Relaxed structures: TaIr4Al5

Films of TaIr4Al5 were cut with (110) or (101) faces. Each has the bulk's composition, and bare surfaces. Indices refer to the conventional cell of the ordered crystal (P4/mmm). The in-plane lattice was held at the bulk's, and all atoms relaxed.

TaIr4Al5 (P4/mmm), relaxed in PBEsol:
{"group": "P4/mmm", "cell": {"a": 2.95, "c": 16.022}, "sites": [["Al", "1d", 0.5, 0.5, 0.5], ["Al", "2h", 0.5, 0.5, 0.1194], ["Al", "2h", 0.5, 0.5, 0.3093], ["Ir", "2g", 0, 0, 0.215], ["Ir", "2g", 0, 0, 0.4055], ["Ta", "1a", 0, 0, 0]]}

The (110) surface of TaIr4Al5 (P4/mmm), 8.3 Å film, relaxed in r2SCAN:
40
Lattice="16.0604 0 0 0 4.1796 0 0 0 19.2588" pbc="T T F"
Al 5.067 0 6.314
Al 8.03 0 6.301
Al 10.994 0 6.314
Al 2.089 0 6.476
Al 13.971 0 6.476
Ir 6.54 2.09 6.537
Ir 9.521 2.09 6.537
Ir 3.498 2.09 6.551
Ir 12.563 2.09 6.551
Ta 0 2.09 6.746
Ta 0 0 8.55
Al 5.053 2.09 8.542
Al 11.008 2.09 8.542
Ir 3.529 0 8.621
Ir 6.531 0 8.603
Ir 9.529 0 8.603
Ir 12.531 0 8.621
Al 2.052 2.09 8.579
Al 8.03 2.09 8.553
Al 14.009 2.09 8.579
Ir 3.529 2.09 10.638
Ir 12.531 2.09 10.638
Al 2.052 0 10.68
Al 5.053 0 10.717
Al 8.03 0 10.706
Al 11.008 0 10.717
Al 14.009 0 10.68
Ta 0 2.09 10.709
Ir 6.531 2.09 10.656
Ir 9.529 2.09 10.656
Ta 0 0 12.513
Ir 3.498 0 12.708
Ir 6.54 0 12.722
Ir 9.521 0 12.722
Ir 12.563 0 12.708
Al 2.089 2.09 12.783
Al 13.971 2.09 12.783
Al 5.067 2.09 12.945
Al 10.994 2.09 12.945
Al 8.03 2.09 12.957

The (110) surface of TaIr4Al5 (P4/mmm), 8.3 Å film, relaxed in PBEsol:
40
Lattice="16.0224 0 0 0 4.1725 0 0 0 19.2588" pbc="T T F"
Al 5.045 0 6.306
Al 8.011 0 6.294
Al 10.977 0 6.306
Al 2.067 0 6.468
Al 13.955 0 6.468
Ir 6.522 2.086 6.545
Ir 9.501 2.086 6.545
Ir 3.483 2.086 6.562
Ir 12.539 2.086 6.562
Ta 0 2.086 6.751
Ta 0 0 8.546
Al 5.034 2.086 8.549
Al 10.988 2.086 8.549
Ir 3.512 0 8.62
Ir 6.513 0 8.6
Ir 9.51 0 8.6
Ir 12.511 0 8.62
Al 2.032 2.086 8.586
Al 8.011 2.086 8.56
Al 13.99 2.086 8.586
Ir 3.512 2.086 10.639
Ir 12.511 2.086 10.639
Al 2.032 0 10.673
Al 5.034 0 10.709
Al 8.011 0 10.698
Al 10.988 0 10.709
Al 13.99 0 10.673
Ta 0 2.086 10.713
Ir 6.513 2.086 10.658
Ir 9.51 2.086 10.658
Ta 0 0 12.508
Ir 3.483 0 12.697
Ir 6.522 0 12.714
Ir 9.501 0 12.714
Ir 12.539 0 12.697
Al 2.067 2.086 12.791
Al 13.955 2.086 12.791
Al 5.045 2.086 12.953
Al 8.011 2.086 12.965
Al 10.977 2.086 12.953

The (101) surface of TaIr4Al5 (P4/mmm), 8.7 Å film, relaxed in r2SCAN:
30
Lattice="16.3301 0 0 0 2.9554 0 0 0 21.1566" pbc="T T F"
Al 1.274 1.478 6.626
Ir 9.649 0 6.69
Ir 13.004 0 7.116
Al 4.731 1.478 7.127
Al 7.905 1.478 7.607
Ta 15.446 0 7.671
Ir 2.909 0 7.936
Al 10.888 1.478 8.195
Ir 6.039 0 8.659
Al 13.449 1.478 9.033
Al 1.098 1.478 9.312
Ir 8.914 0 9.53
Al 4.189 1.478 9.833
Ir 11.752 0 10.218
Ta 15.259 0 10.578
Al 7.094 1.478 10.578
Ir 2.436 0 10.939
Al 9.999 1.478 11.324
Ir 5.274 0 11.626
Al 13.09 1.478 11.844
Al 0.738 1.478 12.123
Ir 8.149 0 12.498
Al 3.299 1.478 12.961
Ir 11.279 0 13.221
Ta 15.072 0 13.485
Al 6.283 1.478 13.549
Ir 1.184 0 14.04
Al 9.457 1.478 14.03
Ir 4.539 0 14.466
Al 12.914 1.478 14.531

The (101) surface of TaIr4Al5 (P4/mmm), 8.7 Å film, relaxed in PBEsol:
30
Lattice="16.2918 0 0 0 2.9504 0 0 0 21.1566" pbc="T T F"
Al 1.25 1.475 6.616
Ir 9.699 0 6.695
Al 4.739 1.475 7.096
Ir 12.903 0 7.164
Al 7.924 1.475 7.585
Ta 15.367 0 7.671
Ir 2.91 0 7.92
Al 10.851 1.475 8.267
Ir 6.058 0 8.644
Al 13.416 1.475 9.067
Al 1.072 1.475 9.275
Ir 8.905 0 9.544
Al 4.192 1.475 9.797
Ir 11.731 0 10.269
Ta 15.223 0 10.578
Al 7.077 1.475 10.578
Ir 2.424 0 10.888
Al 9.962 1.475 11.359
Ir 5.249 0 11.612
Al 13.082 1.475 11.881
Al 0.739 1.475 12.09
Ir 8.097 0 12.513
Al 3.304 1.475 12.889
Ir 11.245 0 13.237
Ta 15.079 0 13.486
Al 6.23 1.475 13.571
Ir 1.252 0 13.993
Al 9.416 1.475 14.06
Ir 4.455 0 14.461
Al 12.904 1.475 14.54
